Relaxed crystal structures

Mo6GaGe (Pm-3), relaxed in r2SCAN:
{"group": "Pm-3", "cell": {"a": 4.937}, "sites": [["Mo", "6f", 0.2502, 0, 0.5], ["Ga", "1a", 0, 0, 0], ["Ge", "1b", 0.5, 0.5, 0.5]]}
